Relaxed structures from a DFT study of V on Si's site at the C core of the basal 30° Shockley partial in SiC (P63mc)

They can include metastable forms and reference structures, such as a clean host or a free molecule. Learned potentials proposed many of the starting structures, and made any amorphous part.

The defect in the dipole's cell (C448Si447V, charge +1), relaxed in r2SCAN:
896
Lattice="19.1785 -20.1684 -0.681 18.2296 20.1684 0.7312 0 0 12.3107" pbc="T T T"
Si 17.149 0.311 0.036
Si 20.82 -2.199 0.135
C 15.395 -0.328 0.093
Si 11.866 0.26 0.051
C 17.269 -17.956 0.189
Si 20.828 -17.331 0.191
C 20.885 -15.441 0.246
C 20.897 -5.352 0.243
Si 19.106 -4.728 0.231
C 19.053 -2.833 0.161
C 24.432 -2.8 0.186
Si 15.494 -2.22 0.196
Si 26.209 -2.136 0.197
C 15.552 -15.434 0.284
Si 19.11 -14.807 0.258
C 19.14 -12.912 0.29
C 24.5 -12.926 0.313
Si 15.584 -12.287 0.324
Si 20.923 -12.287 0.29
C 15.593 -10.403 0.325
C 20.932 -10.397 0.302
Si 17.369 -9.771 0.302
Si 22.712 -9.76 0.323
C 17.362 -7.878 0.285
C 22.706 -7.86 0.318
Si 15.583 -7.261 0.299
Si 20.918 -7.243 0.284
C 15.563 -5.374 0.273
Si 13.783 -4.757 0.312
Si 24.474 -4.695 0.279
C 13.742 -2.86 0.278
Si 10.248 -2.324 0.332
C 13.806 -12.903 0.364
C 10.257 -10.39 0.426
C 26.288 -10.403 0.385
Si 12.037 -9.775 0.375
C 12.034 -7.892 0.356
Si 10.254 -7.287 0.416
Si 26.285 -7.21 0.392
C 10.25 -5.413 0.419
C 26.281 -5.3 0.359
Si 28.07 -9.766 0.452
C 28.067 -7.857 0.478
Si 8.478 -4.79 0.49
Si 29.895 -4.698 0.543
C 8.484 -2.908 0.525
C 31.673 -5.351 0.596
C 29.94 -2.801 0.603
Si 4.993 -2.226 0.642
Si 8.649 0.216 0.555
C 3.217 -2.845 0.661
Si 31.753 -2.191 0.689
C 5.07 -0.329 0.738
C 31.88 -0.297 0.835
Si 3.318 0.311 0.769
Si 35.419 0.322 0.835
Si 30.142 0.345 0.909
C 8.8 2.082 0.948
C 3.42 2.203 0.866
Si 7.017 2.788 0.924
C 30.202 2.243 1.025
Si 33.738 2.846 0.96
C 7.084 4.683 0.992
Si 5.292 5.343 0.96
Si 7.107 7.865 1.037
Si 28.48 2.972 1.142
Si 10.706 5.301 1.11
Si 32.017 5.375 1.069
C 10.689 7.21 1.127
C 28.491 4.828 1.163
Si 26.711 5.421 1.241
C 26.709 7.299 1.232
Si 12.477 7.855 1.21
Si 28.488 7.905 1.172
C 12.464 9.752 1.218
Si 24.927 10.399 1.226
C 24.929 12.281 1.221
Si 12.473 12.924 1.248
C 24.999 2.253 1.316
Si 12.532 2.799 1.348
C 12.499 4.688 1.264
C 23.183 4.754 1.323
Si 16.083 5.352 1.332
Si 21.407 5.374 1.345
C 16.054 7.247 1.287
C 21.385 7.265 1.311
Si 17.832 7.878 1.306
Si 23.155 7.897 1.285
C 17.819 9.766 1.293
C 23.15 9.777 1.265
Si 14.25 10.391 1.263
Si 19.598 10.4 1.292
C 14.253 12.291 1.282
C 19.604 12.293 1.298
Si 17.828 12.916 1.307
Si 23.158 12.907 1.267
C 17.852 14.805 1.337
C 23.173 14.791 1.297
Si 16.08 15.439 1.337
Si 21.408 15.43 1.333
Si 25.075 0.353 1.438
C 14.339 2.19 1.432
C 19.708 2.216 1.431
Si 17.923 2.838 1.431
Si 23.225 2.865 1.373
C 17.868 4.727 1.362
C 16.131 17.334 1.398
Si 17.92 17.964 1.414
C 23.343 -0.297 1.528
Si 19.81 0.321 1.538
C 18.001 19.86 1.491
C 18.061 -0.321 1.578
Si 14.457 0.296 1.607
C 19.929 -17.959 1.717
Si 18.163 -17.328 1.737
C 16.395 -2.845 1.735
C 21.731 -2.822 1.697
Si 18.153 -2.21 1.689
Si 23.502 -2.181 1.691
C 12.661 -0.348 1.702
C 18.214 -15.439 1.792
Si 16.444 -14.804 1.823
Si 21.786 -14.812 1.795
C 21.818 -12.915 1.827
Si 18.25 -12.289 1.834
Si 23.602 -12.289 1.849
C 18.26 -10.401 1.839
Si 20.038 -9.766 1.838
C 14.695 -7.88 1.847
C 20.031 -7.871 1.825
Si 18.248 -7.252 1.817
C 18.226 -5.364 1.782
C 23.582 -5.334 1.82
Si 16.443 -4.74 1.794
Si 21.783 -4.717 1.776
C 27.207 -2.721 1.817
Si 12.83 -2.239 1.81
C 16.471 -12.912 1.854
Si 12.924 -12.275 1.913
C 12.928 -10.397 1.906
C 23.609 -10.395 1.868
Si 14.703 -9.771 1.867
Si 25.392 -9.757 1.914
C 25.388 -7.848 1.92
Si 12.914 -7.268 1.883
Si 23.597 -7.229 1.861
C 12.895 -5.379 1.867
Si 11.115 -4.762 1.941
Si 27.191 -4.653 1.904
C 11.067 -2.831 1.947
Si 9.365 -9.775 1.974
C 9.362 -7.898 1.961
Si 7.589 -7.278 2.02
Si 28.966 -7.222 2.034
C 7.597 -5.4 2.041
C 28.976 -5.318 2.051
Si 5.836 -4.754 2.1
Si 7.659 -2.272 2.105
Si 29.052 -2.159 2.144
Si 32.581 -4.721 2.159
C 5.873 -2.858 2.156
C 32.632 -2.825 2.227
Si 2.344 -2.21 2.211
C 7.82 -0.376 2.172
Si 34.43 -2.2 2.264
C 2.417 -0.313 2.287
Si 0.663 0.319 2.312
Si 6.013 0.281 2.266
Si 27.636 0.551 2.348
C 34.52 -0.305 2.363
Si 32.761 0.33 2.4
C 6.114 2.172 2.435
Si 4.327 2.822 2.423
C 29.274 -0.293 2.454
C 32.845 2.22 2.494
C 4.391 4.714 2.485
V 9.805 2.719 2.578
Si 31.092 2.862 2.565
C 9.787 4.671 2.648
C 31.125 4.751 2.614
Si 7.973 5.319 2.557
C 8.005 7.223 2.584
C 27.62 2.37 2.705
Si 29.37 5.419 2.694
C 29.377 7.297 2.703
Si 9.792 7.852 2.656
C 9.787 9.753 2.681
Si 11.57 10.394 2.747
Si 25.853 2.919 2.825
C 25.828 4.792 2.798
Si 13.405 5.334 2.806
Si 24.056 5.398 2.846
C 13.378 7.231 2.764
C 24.044 7.283 2.821
Si 15.16 7.869 2.814
Si 20.496 7.885 2.847
Si 25.819 7.904 2.777
C 15.145 9.76 2.808
C 20.487 9.771 2.83
C 25.816 9.778 2.758
Si 16.928 10.396 2.829
Si 22.263 10.402 2.809
C 11.569 12.3 2.773
C 16.932 12.292 2.842
C 22.268 12.291 2.809
Si 15.153 12.917 2.83
Si 20.495 12.915 2.837
C 11.65 2.127 2.934
C 22.358 2.23 2.932
C 15.194 4.714 2.873
C 20.529 4.737 2.896
Si 18.75 5.362 2.893
C 18.722 7.256 2.852
C 15.178 14.808 2.861
C 20.516 14.802 2.867
Si 18.748 15.436 2.885
C 18.794 17.33 2.942
C 26.055 -0.247 2.991
Si 22.448 0.336 3.048
C 17.041 2.206 2.979
Si 15.25 2.826 2.958
Si 20.58 2.848 2.955
C 15.406 -0.334 3.136
C 20.701 -0.311 3.095
Si 17.155 0.31 3.093
C 19.051 -2.833 3.242
Si 20.817 -2.199 3.215
C 17.269 -17.956 3.267
Si 20.829 -17.332 3.268
C 20.886 -15.442 3.324
Si 19.11 -14.808 3.335
C 15.564 -5.375 3.347
C 20.896 -5.353 3.322
Si 19.106 -4.729 3.31
C 13.744 -2.867 3.335
C 24.449 -2.787 3.263
Si 15.496 -2.225 3.261
Si 26.237 -2.117 3.281
Si 11.809 0.229 3.316
C 15.552 -15.433 3.361
C 13.806 -12.903 3.441
C 19.14 -12.913 3.367
C 24.498 -12.922 3.391
Si 15.585 -12.287 3.4
Si 20.923 -12.288 3.368
C 15.593 -10.403 3.399
C 20.932 -10.397 3.38
Si 17.369 -9.771 3.379
Si 22.712 -9.761 3.401
C 12.034 -7.891 3.433
C 17.363 -7.878 3.361
C 22.706 -7.862 3.396
Si 15.584 -7.262 3.377
Si 20.918 -7.243 3.363
C 26.283 -5.299 3.435
Si 13.785 -4.761 3.385
Si 24.48 -4.689 3.356
C 10.257 -10.388 3.505
C 26.288 -10.403 3.462
Si 12.037 -9.775 3.451
Si 28.07 -9.766 3.53
Si 10.253 -7.289 3.484
Si 26.285 -7.21 3.469
C 10.248 -5.415 3.49
C 28.067 -7.856 3.555
Si 8.476 -4.794 3.58
Si 29.893 -4.699 3.626
C 8.475 -2.915 3.637
Si 10.232 -2.325 3.593
C 31.672 -5.351 3.674
C 3.219 -2.844 3.732
C 29.936 -2.803 3.693
Si 4.995 -2.224 3.712
Si 31.748 -2.186 3.773
C 5.08 -0.327 3.783
Si 8.595 0.232 3.8
Si 3.323 0.311 3.828
C 31.86 -0.293 3.931
Si 35.421 0.322 3.913
C 3.424 2.202 3.943
Si 30.102 0.353 4.005
Si 7.001 2.82 4.002
Si 33.738 2.847 4.037
Si 5.287 5.35 4.042
C 8.818 2.157 4.067
C 30.205 2.241 4.109
C 7.077 4.699 4.075
Si 32.018 5.375 4.146
Si 7.107 7.865 4.12
C 10.224 -0.504 4.163
Si 28.475 2.928 4.229
C 28.487 4.804 4.245
Si 10.722 5.31 4.224
C 10.696 7.216 4.205
C 12.514 4.687 4.338
Si 26.713 5.416 4.319
C 26.71 7.296 4.309
Si 12.481 7.859 4.288
Si 28.488 7.907 4.25
C 12.466 9.755 4.296
C 23.15 9.778 4.342
Si 14.252 10.393 4.341
Si 24.927 10.4 4.304
C 24.929 12.283 4.298
Si 12.473 12.925 4.326
Si 23.158 12.908 4.343
C 24.999 2.262 4.39
Si 23.226 2.867 4.448
C 17.867 4.725 4.44
C 23.183 4.755 4.4
Si 16.083 5.351 4.411
Si 21.407 5.374 4.422
C 16.054 7.246 4.365
C 21.385 7.266 4.388
Si 17.831 7.878 4.384
Si 23.155 7.897 4.362
C 17.819 9.766 4.371
Si 19.598 10.4 4.37
C 14.253 12.292 4.36
C 19.603 12.293 4.376
Si 17.828 12.916 4.385
C 17.852 14.805 4.415
C 23.174 14.793 4.37
Si 16.081 15.439 4.415
Si 21.408 15.43 4.409
Si 25.114 0.37 4.498
C 14.379 2.19 4.509
C 19.706 2.215 4.51
Si 12.58 2.799 4.46
Si 17.921 2.836 4.51
C 16.132 17.334 4.475
Si 17.92 17.964 4.492
C 23.364 -0.288 4.588
Si 19.801 0.32 4.617
C 18.002 19.859 4.57
C 18.043 -0.32 4.659
Si 14.55 0.293 4.672
C 19.932 -17.96 4.794
Si 18.164 -17.329 4.814
C 16.384 -2.842 4.814
C 21.735 -2.819 4.772
Si 18.146 -2.209 4.767
Si 23.507 -2.173 4.763
C 12.857 -0.372 4.764
C 18.215 -15.439 4.87
Si 16.444 -14.805 4.901
Si 21.784 -14.809 4.874
C 16.47 -12.911 4.932
C 21.816 -12.913 4.905
Si 18.25 -12.289 4.911
Si 23.603 -12.29 4.929
C 18.259 -10.401 4.917
C 23.61 -10.395 4.947
Si 14.707 -9.777 4.944
Si 20.037 -9.767 4.916
C 14.706 -7.893 4.925
C 20.03 -7.871 4.903
Si 18.246 -7.252 4.895
Si 23.598 -7.228 4.937
C 12.929 -5.418 4.945
C 18.223 -5.363 4.86
C 23.583 -5.334 4.894
Si 16.438 -4.739 4.872
Si 21.785 -4.715 4.853
C 27.198 -2.731 4.898
Si 12.88 -2.27 4.886
Si 12.924 -12.274 4.99
C 12.929 -10.395 4.984
Si 25.392 -9.757 4.992
C 9.365 -7.889 5.039
C 25.389 -7.847 4.998
Si 12.931 -7.287 4.961
Si 11.155 -4.84 5.017
Si 27.189 -4.657 4.982
C 11.169 -3.007 5.018
Si 9.366 -9.771 5.052
Si 7.588 -7.279 5.099
Si 28.965 -7.224 5.112
C 7.59 -5.403 5.121
C 28.973 -5.322 5.13
Si 5.828 -4.757 5.179
Si 32.583 -4.722 5.236
C 5.844 -2.866 5.236
Si 7.602 -2.254 5.188
Si 29.022 -2.147 5.223
C 32.636 -2.828 5.302
Si 2.352 -2.209 5.289
Si 34.432 -2.2 5.341
C 7.619 -0.343 5.274
C 2.437 -0.313 5.364
C 34.527 -0.306 5.438
Si 0.672 0.318 5.389
Si 5.924 0.303 5.356
C 29.162 -0.262 5.515
Si 32.773 0.331 5.469
C 6.104 2.19 5.513
Si 4.325 2.835 5.503
C 32.848 2.221 5.572
Si 31.096 2.864 5.64
C 4.386 4.722 5.563
Si 8.002 5.317 5.639
Si 9.843 2.767 5.707
C 9.804 4.663 5.711
C 31.127 4.753 5.691
C 8.01 7.223 5.662
Si 9.794 7.855 5.736
C 27.591 2.373 5.778
Si 29.372 5.422 5.763
C 13.377 7.231 5.844
C 29.378 7.298 5.777
C 9.788 9.756 5.759
C 25.817 9.78 5.835
Si 11.571 10.396 5.825
C 10.248 -0.513 5.895
Si 25.838 2.929 5.9
C 25.822 4.799 5.878
Si 13.406 5.332 5.892
Si 24.053 5.401 5.923
C 18.723 7.256 5.93
C 24.043 7.285 5.899
Si 15.159 7.869 5.892
Si 20.496 7.885 5.925
Si 25.819 7.905 5.854
C 15.145 9.76 5.886
C 20.487 9.771 5.907
Si 16.928 10.396 5.907
Si 22.264 10.403 5.886
C 11.57 12.3 5.85
C 16.932 12.291 5.919
C 22.269 12.293 5.886
Si 15.154 12.916 5.908
Si 20.496 12.915 5.915
C 15.179 14.807 5.938
C 20.518 14.803 5.945
C 25.948 -0.284 6.047
C 11.654 2.154 5.966
C 22.361 2.23 6.009
Si 15.252 2.825 6.045
Si 20.582 2.848 6.032
C 15.196 4.714 5.956
C 20.53 4.736 5.973
Si 18.75 5.362 5.971
Si 18.749 15.437 5.963
C 18.797 17.332 6.02
Si 22.46 0.336 6.116
Si 27.59 0.555 6.141
C 17.043 2.206 6.064
C 20.709 -0.311 6.168
Si 11.875 0.258 6.213
Si 17.153 0.311 6.192
C 17.269 -17.957 6.344
Si 20.831 -17.331 6.346
C 19.053 -2.833 6.317
C 24.432 -2.799 6.342
Si 20.82 -2.199 6.291
C 15.4 -0.331 6.25
C 15.552 -15.434 6.44
C 20.886 -15.442 6.402
Si 19.11 -14.808 6.414
C 19.141 -12.913 6.445
Si 20.923 -12.288 6.446
C 17.363 -7.878 6.44
Si 20.918 -7.243 6.44
C 15.564 -5.375 6.428
C 20.897 -5.352 6.399
Si 19.107 -4.728 6.386
Si 24.473 -4.695 6.434
C 13.745 -2.864 6.435
Si 15.496 -2.221 6.353
Si 26.209 -2.136 6.353
C 13.806 -12.903 6.519
C 24.502 -12.926 6.468
Si 15.584 -12.288 6.48
C 15.593 -10.403 6.48
C 20.932 -10.397 6.458
C 26.288 -10.403 6.54
Si 12.037 -9.775 6.531
Si 17.369 -9.771 6.457
Si 22.713 -9.76 6.479
C 12.033 -7.891 6.512
C 22.706 -7.86 6.473
Si 15.583 -7.262 6.455
Si 26.285 -7.21 6.548
C 26.281 -5.299 6.514
Si 13.784 -4.759 6.469
Si 10.251 -2.321 6.49
C 10.257 -10.39 6.582
Si 28.07 -9.765 6.608
C 28.067 -7.855 6.633
Si 10.253 -7.287 6.572
C 10.249 -5.412 6.575
Si 8.479 -4.786 6.646
Si 29.895 -4.698 6.699
C 8.486 -2.902 6.681
Si 8.671 0.248 6.734
C 31.673 -5.35 6.752
C 3.219 -2.843 6.816
C 29.94 -2.801 6.759
Si 4.996 -2.222 6.799
Si 31.753 -2.191 6.844
C 5.076 -0.325 6.892
Si 3.322 0.312 6.925
C 31.88 -0.297 6.991
Si 35.419 0.321 6.99
C 3.426 2.203 7.022
Si 30.142 0.345 7.065
C 8.852 2.117 7.126
Si 7.05 2.792 7.085
Si 33.738 2.846 7.115
C 7.091 4.686 7.149
Si 5.3 5.341 7.118
C 30.202 2.243 7.18
Si 32.017 5.375 7.224
Si 7.11 7.864 7.197
Si 28.48 2.972 7.297
C 28.491 4.828 7.318
Si 10.707 5.308 7.29
C 10.693 7.216 7.284
Si 28.488 7.905 7.327
C 12.502 4.686 7.421
Si 26.711 5.421 7.396
C 16.055 7.247 7.443
C 26.709 7.299 7.387
Si 12.477 7.859 7.366
Si 23.155 7.897 7.44
C 12.466 9.755 7.373
C 17.819 9.766 7.449
C 23.15 9.777 7.42
Si 14.251 10.393 7.419
Si 19.598 10.4 7.448
Si 24.927 10.399 7.382
C 14.254 12.292 7.437
C 24.929 12.282 7.376
Si 12.473 12.925 7.404
Si 23.158 12.908 7.422
C 24.999 2.253 7.472
Si 12.539 2.79 7.524
Si 23.225 2.866 7.529
C 17.869 4.727 7.518
C 23.183 4.754 7.479
Si 16.084 5.353 7.49
Si 21.407 5.373 7.5
C 21.385 7.265 7.466
Si 17.832 7.878 7.462
C 19.604 12.293 7.453
Si 17.828 12.916 7.463
C 17.852 14.805 7.492
C 23.174 14.793 7.451
Si 16.08 15.439 7.493
Si 21.409 15.431 7.488
Si 25.075 0.353 7.593
C 14.348 2.19 7.586
C 19.71 2.216 7.587
Si 17.925 2.838 7.589
C 16.131 17.334 7.553
Si 17.92 17.964 7.569
C 18.001 19.859 7.646
C 18.062 -0.321 7.735
C 23.343 -0.297 7.683
Si 19.811 0.321 7.694
Si 18.153 -2.21 7.845
Si 23.502 -2.181 7.846
Si 14.459 0.297 7.763
C 19.93 -17.959 7.871
Si 18.164 -17.328 7.891
C 18.214 -15.439 7.947
C 18.227 -5.364 7.937
Si 16.443 -4.74 7.95
Si 21.783 -4.717 7.932
C 16.396 -2.846 7.891
C 21.73 -2.822 7.852
C 12.666 -0.352 7.855
Si 16.445 -14.804 7.978
Si 21.789 -14.813 7.95
C 16.471 -12.912 8.009
C 21.818 -12.915 7.982
Si 18.25 -12.289 7.989
Si 23.604 -12.291 8.005
C 18.26 -10.401 7.995
C 23.61 -10.396 8.024
Si 14.703 -9.771 8.022
Si 20.038 -9.766 7.993
C 14.695 -7.88 8.003
C 20.031 -7.871 7.98
Si 12.914 -7.268 8.039
Si 18.248 -7.252 7.972
Si 23.597 -7.229 8.017
C 12.895 -5.379 8.023
C 23.582 -5.334 7.975
C 27.207 -2.721 7.972
Si 12.831 -2.238 7.965
Si 12.924 -12.275 8.069
C 12.928 -10.397 8.061
Si 9.365 -9.775 8.129
Si 25.392 -9.758 8.069
C 9.362 -7.897 8.116
C 25.388 -7.848 8.076
Si 11.115 -4.761 8.097
Si 27.191 -4.653 8.059
C 11.068 -2.831 8.103
Si 7.589 -7.277 8.175
Si 28.966 -7.222 8.19
C 7.598 -5.399 8.195
C 28.975 -5.318 8.207
Si 5.837 -4.751 8.256
Si 32.581 -4.721 8.315
C 5.875 -2.855 8.312
Si 7.664 -2.261 8.263
Si 29.052 -2.158 8.299
C 7.827 -0.365 8.334
C 32.632 -2.825 8.382
Si 2.345 -2.209 8.366
Si 34.43 -2.2 8.42
C 2.418 -0.313 8.441
Si 6.023 0.287 8.422
C 34.52 -0.305 8.518
Si 0.664 0.319 8.466
Si 27.636 0.551 8.503
C 29.274 -0.293 8.609
Si 32.761 0.33 8.556
C 6.127 2.175 8.589
C 32.845 2.22 8.65
Si 4.341 2.821 8.578
C 4.394 4.713 8.639
Si 31.092 2.862 8.721
Si 8 5.313 8.714
C 8.008 7.222 8.74
Si 9.789 2.732 8.774
C 9.793 4.647 8.784
C 31.125 4.751 8.769
Si 29.37 5.419 8.849
Si 9.792 7.854 8.811
C 9.787 9.756 8.837
C 27.62 2.37 8.86
C 13.377 7.233 8.92
C 29.377 7.297 8.858
Si 25.819 7.904 8.932
C 25.816 9.778 8.913
Si 11.57 10.396 8.903
C 11.57 12.301 8.928
Si 25.853 2.919 8.981
C 15.194 4.715 9.029
C 25.828 4.792 8.954
Si 13.402 5.334 8.962
Si 18.75 5.363 9.049
Si 24.056 5.398 9.001
C 18.723 7.256 9.008
C 24.044 7.283 8.977
Si 15.158 7.869 8.97
Si 20.496 7.885 9.003
C 15.145 9.76 8.964
C 20.487 9.771 8.985
Si 16.927 10.396 8.985
Si 22.263 10.403 8.964
C 16.932 12.292 8.997
C 22.268 12.291 8.964
Si 15.153 12.917 8.986
Si 20.495 12.915 8.992
C 15.178 14.808 9.016
C 20.516 14.802 9.022
Si 18.748 15.436 9.04
C 26.055 -0.247 9.146
C 11.609 2.136 9.057
C 17.04 2.206 9.137
C 22.358 2.23 9.088
Si 15.246 2.826 9.114
Si 20.58 2.848 9.111
C 20.529 4.737 9.052
C 18.794 17.33 9.097
Si 17.154 0.31 9.249
Si 22.448 0.336 9.204
C 15.405 -0.334 9.293
C 20.701 -0.311 9.251
C 17.269 -17.956 9.421
Si 20.831 -17.332 9.421
C 19.051 -2.833 9.398
C 24.449 -2.787 9.418
Si 15.495 -2.224 9.417
Si 20.817 -2.198 9.371
Si 26.237 -2.117 9.436
C 15.552 -15.433 9.517
C 20.886 -15.442 9.479
Si 19.11 -14.808 9.49
C 19.14 -12.913 9.523
C 24.499 -12.923 9.546
Si 20.923 -12.288 9.523
C 20.932 -10.397 9.535
Si 17.369 -9.771 9.534
C 17.363 -7.878 9.516
Si 15.584 -7.261 9.532
Si 20.918 -7.243 9.518
C 15.564 -5.375 9.503
C 20.896 -5.353 9.478
Si 13.785 -4.76 9.54
Si 19.106 -4.728 9.465
Si 24.48 -4.688 9.511
C 13.744 -2.866 9.491
Si 11.795 0.252 9.454
C 13.806 -12.903 9.596
Si 15.585 -12.288 9.556
C 15.593 -10.403 9.555
C 26.288 -10.403 9.618
Si 12.037 -9.775 9.607
Si 22.712 -9.761 9.556
C 12.034 -7.892 9.589
C 22.706 -7.862 9.551
Si 10.253 -7.288 9.64
Si 26.285 -7.21 9.624
C 10.248 -5.416 9.645
C 26.283 -5.299 9.59
C 10.257 -10.388 9.66
Si 28.07 -9.765 9.685
C 28.067 -7.856 9.71
Si 8.476 -4.794 9.734
Si 10.23 -2.321 9.748
C 31.672 -5.351 9.83
Si 29.893 -4.699 9.781
C 8.474 -2.919 9.792
C 29.936 -2.803 9.849
C 3.218 -2.844 9.887
Si 4.995 -2.224 9.867
Si 31.748 -2.186 9.929
C 5.078 -0.327 9.935
Si 3.323 0.311 9.981
Si 8.592 0.256 9.98
C 31.86 -0.293 10.087
Si 35.421 0.322 10.068
C 3.424 2.202 10.095
Si 30.102 0.353 10.16
C 8.809 2.136 10.229
Si 7.03 2.804 10.169
Si 33.738 2.847 10.192
C 7.081 4.694 10.228
Si 5.295 5.346 10.195
C 10.218 -0.508 10.309
C 30.205 2.241 10.264
Si 32.018 5.375 10.301
Si 7.108 7.863 10.272
Si 28.475 2.928 10.384
C 28.487 4.804 10.4
Si 10.702 5.301 10.354
C 10.691 7.212 10.359
Si 12.475 7.857 10.441
Si 28.488 7.907 10.405
C 24.999 2.262 10.546
C 12.504 4.689 10.491
Si 26.713 5.416 10.474
C 16.053 7.246 10.52
C 21.385 7.266 10.543
C 26.71 7.296 10.465
Si 17.831 7.878 10.54
Si 23.155 7.897 10.517
C 12.465 9.754 10.451
C 17.819 9.766 10.526
C 23.15 9.778 10.498
Si 14.25 10.392 10.496
Si 19.598 10.4 10.525
Si 24.927 10.4 10.459
C 14.253 12.291 10.515
C 19.603 12.293 10.531
C 24.929 12.283 10.452
Si 12.473 12.924 10.482
Si 17.828 12.916 10.54
Si 23.158 12.908 10.498
C 23.173 14.792 10.524
Si 12.542 2.799 10.584
Si 23.226 2.867 10.604
C 17.866 4.726 10.596
C 23.183 4.755 10.556
Si 16.081 5.351 10.566
Si 21.407 5.374 10.577
C 17.852 14.805 10.571
Si 16.081 15.439 10.57
Si 21.408 15.43 10.563
C 16.132 17.334 10.631
Si 17.92 17.964 10.647
C 23.364 -0.288 10.744
Si 25.114 0.37 10.654
C 14.357 2.192 10.657
C 19.705 2.216 10.666
Si 17.919 2.836 10.666
C 18.002 19.859 10.725
C 18.042 -0.319 10.815
Si 14.539 0.297 10.824
Si 19.8 0.32 10.773
C 19.932 -17.96 10.948
C 21.735 -2.819 10.927
Si 18.146 -2.209 10.923
Si 23.507 -2.173 10.918
C 12.847 -0.365 10.912
Si 18.164 -17.329 10.969
C 18.215 -15.439 11.024
Si 21.784 -14.809 11.028
C 18.223 -5.363 11.015
C 23.583 -5.334 11.05
Si 16.438 -4.738 11.028
Si 21.785 -4.715 11.008
C 16.384 -2.841 10.97
Si 12.875 -2.263 11.038
Si 16.444 -14.805 11.056
C 16.47 -12.911 11.087
C 21.816 -12.913 11.06
Si 12.924 -12.274 11.146
Si 18.25 -12.288 11.067
Si 23.602 -12.291 11.082
C 12.929 -10.395 11.139
C 18.259 -10.401 11.072
C 23.61 -10.395 11.102
Si 14.707 -9.777 11.1
Si 20.037 -9.767 11.071
Si 25.392 -9.757 11.146
C 14.706 -7.893 11.08
C 20.03 -7.871 11.058
Si 12.931 -7.287 11.116
Si 18.246 -7.252 11.05
Si 23.598 -7.229 11.093
C 12.928 -5.418 11.1
Si 27.189 -4.657 11.138
C 27.198 -2.731 11.053
Si 9.366 -9.771 11.207
C 9.365 -7.89 11.194
C 25.388 -7.847 11.153
Si 11.155 -4.84 11.171
C 11.168 -3.009 11.172
Si 7.588 -7.28 11.254
Si 28.965 -7.224 11.268
C 7.589 -5.405 11.276
C 28.973 -5.322 11.285
Si 5.826 -4.76 11.334
Si 7.596 -2.263 11.341
Si 32.583 -4.723 11.391
C 5.839 -2.872 11.39
Si 2.351 -2.21 11.443
Si 29.022 -2.147 11.378
C 7.603 -0.369 11.425
C 32.636 -2.828 11.457
Si 34.432 -2.2 11.496
C 2.436 -0.313 11.518
Si 0.671 0.318 11.544
Si 5.919 0.298 11.51
C 34.527 -0.306 11.593
Si 32.773 0.331 11.624
C 29.162 -0.262 11.67
C 6.089 2.187 11.666
C 32.848 2.221 11.727
Si 4.321 2.833 11.656
C 4.385 4.721 11.717
Si 9.8 2.738 11.829
Si 31.096 2.864 11.795
C 31.127 4.752 11.846
Si 7.997 5.313 11.788
C 8.007 7.221 11.818
C 27.592 2.373 11.934
C 9.793 4.648 11.86
Si 29.372 5.421 11.918
C 29.378 7.298 11.933
Si 9.79 7.852 11.885
C 9.787 9.754 11.915
C 10.24 -0.517 12.044
C 25.823 4.799 12.033
Si 13.4 5.332 12.037
C 13.375 7.23 11.998
Si 15.158 7.868 12.047
Si 25.819 7.905 12.009
C 15.144 9.759 12.041
C 25.817 9.78 11.99
Si 11.57 10.394 11.98
Si 22.263 10.403 12.041
C 11.569 12.299 12.006
C 22.269 12.293 12.041
C 11.632 2.154 12.12
Si 25.838 2.929 12.056
C 15.191 4.714 12.109
C 20.53 4.736 12.128
Si 18.75 5.362 12.126
Si 24.053 5.401 12.079
C 18.723 7.256 12.085
C 24.043 7.285 12.054
Si 20.496 7.886 12.08
C 20.487 9.771 12.063
Si 16.927 10.396 12.063
C 16.932 12.291 12.075
Si 15.153 12.916 12.063
Si 20.496 12.915 12.07
C 15.179 14.807 12.094
C 20.518 14.803 12.1
Si 18.749 15.437 12.118
C 25.948 -0.285 12.203
C 17.035 2.207 12.219
C 22.361 2.23 12.164
Si 15.239 2.826 12.19
Si 20.582 2.848 12.188
C 18.797 17.332 12.175
C 20.709 -0.311 12.324
Si 22.46 0.336 12.271
Si 27.59 0.555 12.297
